Relaxed crystal structures

ZnTa2O6 (Imm2), relaxed in r2SCAN:
{"group": "Imm2", "cell": {"a": 5.625, "b": 7.483, "c": 5.152}, "sites": [["Zn", "2a", 0, 0, 0], ["Ta", "4d", 0, 0.2562, 0.4681], ["O", "2a", 0, 0, 0.6196], ["O", "2b", 0, 0.5, 0.352], ["O", "8e", 0.2277, 0.1842, 0.1815]]}
